Relaxed surfaces of CuTe2Al2Sb (I-4m2)

Miller indices refer to the conventional cell with roughly a = 4.3 Å, c = 18.1 Å. A slab's termination, or an adsorbate's site, needn't be the most stable one. Unless it was free, the lattice is the bulk crystal's, which may come from another functional.

A (001) slab (8 Al, 4 Cu, 4 Sb and 8 Te atoms), relaxed in r2SCAN+rVV10:
24
Lattice="6.0487 0 0 0 6.0487 0 0 0 32.486" pbc="T T F"
Cu 0 0 8.533
Te 1.697 1.697 8.512
Te 4.351 4.351 8.512
Al 3.024 0 10.116
Al 0 3.024 10.116
Sb 4.558 1.49 11.69
Sb 1.49 4.558 11.69
Al 3.024 3.024 13.216
Al 0 0 13.274
Te 1.524 1.524 14.825
Te 4.525 4.525 14.825
Cu 3.024 0 16.243
Cu 0 3.024 16.243
Te 4.548 1.5 17.661
Te 1.5 4.548 17.661
Al 3.024 3.024 19.212
Al 0 0 19.27
Sb 1.534 1.534 20.796
Sb 4.515 4.515 20.796
Al 3.024 0 22.37
Al 0 3.024 22.37
Te 4.722 1.327 23.974
Cu 3.024 3.024 23.953
Te 1.327 4.722 23.974

A (001) slab (4 Al, 2 Cu, 2 Sb and 4 Te atoms), relaxed in r2SCAN+rVV10 with the first 6 atoms held:
12
Lattice="4.277 0 0 0 4.277 0 0 0 31.0675" pbc="T T F"
Sb 2.139 0 11.692
Al 0 0 13.245
Te 0 2.139 14.824
Cu 2.139 2.139 16.243
Te 2.139 0 17.662
Al 0 0 19.241
Cu 0 0 7.468
Te 0 2.139 8.502
Al 2.139 2.139 10.152
Sb 0 2.139 20.768
Al 2.139 2.139 22.382
Te 2.139 0 23.909
